Relaxed structures from a DFT study of gaseous YH(OEt)2; name: diethoxohydridoyttrium

They can include metastable forms and fragments. An ion may have rearranged or come apart. Learned potentials proposed many of the starting structures.

The neutral form of YH(OEt)2 (4 C, 11 H, 2 O and 1 Y atoms, singlet), relaxed in ωB97X-D3(BJ):
18
pbc="F F F"
Y -1.616 -0.963 1.179
H -3.116 -1.868 2.228
C -0.659 2.035 -1.382
C -1.965 1.909 -0.606
O -1.99 0.754 0.186
H -0.648 2.949 -1.997
H -0.52 1.169 -2.05
H 0.2 2.074 -0.691
H -2.105 2.8 0.035
H -2.818 1.893 -1.311
C 2.316 -1.038 0.204
C 1.549 -2.163 0.888
O 0.21 -1.819 1.109
H 2.304 -0.127 0.825
H 1.86 -0.793 -0.769
H 3.367 -1.322 0.03
H 1.598 -3.079 0.268
H 2.031 -2.411 1.853

The cation of YH(OEt)2 (4 C, 11 H, 2 O and 1 Y atoms, charge +1, doublet), relaxed in ωB97X-D3(BJ):
18
pbc="F F F"
Y -1.576 -0.843 1.34
H -3.771 -2.248 2.64
C -0.503 1.875 -1.388
C -1.793 1.892 -0.59
O -1.879 0.762 0.282
H -0.453 2.755 -2.047
H -0.441 0.974 -2.019
H 0.374 1.899 -0.721
H -1.863 2.801 0.03
H -2.672 1.873 -1.255
C 2.197 -0.923 0.057
C 1.523 -2.025 0.854
O 0.174 -1.679 1.177
H 2.224 0.017 0.63
H 1.667 -0.743 -0.892
H 3.234 -1.206 -0.181
H 1.502 -2.969 0.285
H 2.058 -2.215 1.798

The anion of YH(OEt)2 (4 C, 11 H, 2 O and 1 Y atoms, charge -1, doublet), relaxed in ωB97X-D3(BJ):
18
pbc="F F F"
Y -1.64 -0.807 1.649
H -3.079 -2.2 1.127
C -0.567 1.817 -1.318
C -1.836 1.87 -0.467
O -1.9 0.833 0.443
H -0.533 2.65 -2.043
H -0.52 0.866 -1.875
H 0.327 1.875 -0.676
H -1.874 2.851 0.056
H -2.72 1.85 -1.143
C 2.145 -0.913 0.1
C 1.484 -2 0.949
O 0.198 -1.659 1.326
H 2.191 0.034 0.663
H 1.558 -0.731 -0.815
H 3.171 -1.198 -0.192
H 1.481 -2.951 0.373
H 2.115 -2.186 1.845

The neutral form of Y(OEt)2 (4 C, 10 H, 2 O and 1 Y atoms, doublet), relaxed in ωB97X-D3(BJ):
17
pbc="F F F"
Y 0.404 0.516 -2.454
C -2.155 0.415 0.642
C -2.41 1.12 -0.684
O -1.339 0.956 -1.575
H -1.247 0.813 1.123
H -3.003 0.553 1.334
H -2.011 -0.666 0.483
H -3.335 0.726 -1.146
H -2.579 2.199 -0.507
C 1.868 -0.781 1.041
C 2.582 -0.901 -0.299
O 1.83 -0.337 -1.34
H 1.691 0.278 1.291
H 2.466 -1.231 1.851
H 0.892 -1.292 1.006
H 3.567 -0.4 -0.245
H 2.78 -1.966 -0.524

The cation of Y(OEt)2 (4 C, 10 H, 2 O and 1 Y atoms, charge +1, singlet), relaxed in ωB97X-D3(BJ):
17
pbc="F F F"
Y 1.72 1.035 -1.563
C -1.555 1.457 0.672
C -1.093 2.429 -0.398
O 0.136 2.002 -0.991
H -2.502 1.802 1.114
H -0.811 1.379 1.481
H -1.723 0.454 0.248
H -1.842 2.518 -1.202
H -0.933 3.435 0.022
C 0.398 -2.146 0.449
C 1.737 -2.049 -0.257
O 1.899 -0.779 -0.895
H -0.434 -2.031 -0.264
H 0.304 -1.371 1.227
H 0.295 -3.128 0.934
H 2.569 -2.177 0.454
H 1.835 -2.829 -1.03

The anion of Y(OEt)2 (4 C, 10 H, 2 O and 1 Y atoms, charge -1, singlet), relaxed in ωB97X-D3(BJ):
17
pbc="F F F"
Y 0.735 1.728 -1.803
C -2.109 0.365 0.758
C -2.32 1.419 -0.33
O -1.156 1.682 -1.033
H -1.344 0.705 1.475
H -3.045 0.164 1.31
H -1.755 -0.579 0.312
H -3.118 1.07 -1.02
H -2.705 2.349 0.14
C 1.615 -1.522 0.466
C 2.61 -0.741 -0.394
O 2.009 0.314 -1.06
H 1.153 -0.857 1.214
H 2.108 -2.358 0.994
H 0.807 -1.931 -0.163
H 3.432 -0.37 0.255
H 3.083 -1.438 -1.119

The neutral form of YH(OEt) (2 C, 6 H, 1 O and 1 Y atoms, doublet), relaxed in ωB97X-D3(BJ):
10
pbc="F F F"
Y -0.756 -0.81 2.635
H -2.667 -0.255 2.509
C -0.062 0.134 -1.244
C 0.943 0.153 -0.103
O 0.36 -0.282 1.097
H 0.401 0.48 -2.172
H -0.438 -0.88 -1.403
H -0.911 0.783 -1.014
H 1.797 -0.493 -0.342
H 1.333 1.169 0.036

The cation of YH(OEt) (2 C, 6 H, 1 O and 1 Y atoms, charge +1, singlet), relaxed in ωB97X-D3(BJ):
10
pbc="F F F"
Y 0.21 -0.717 2.744
H -1.429 0.211 3.111
C -0.515 0.045 -1.131
C 0.82 0.105 -0.42
O 0.677 -0.302 0.95
H -0.392 0.365 -2.168
H -0.909 -0.973 -1.136
H -1.24 0.706 -0.652
H 1.553 -0.56 -0.882
H 1.225 1.119 -0.416

The anion of YH(OEt) (2 C, 6 H, 1 O and 1 Y atoms, charge -1, singlet), relaxed in ωB97X-D3(BJ):
10
pbc="F F F"
Y -0.699 -0.612 2.772
H -2.71 -0.584 2.341
C -0.078 0.192 -1.226
C 0.954 0.12 -0.103
O 0.362 -0.178 1.113
H 0.397 0.429 -2.184
H -0.599 -0.765 -1.318
H -0.823 0.96 -1.001
H 1.708 -0.643 -0.354
H 1.487 1.081 -0.04
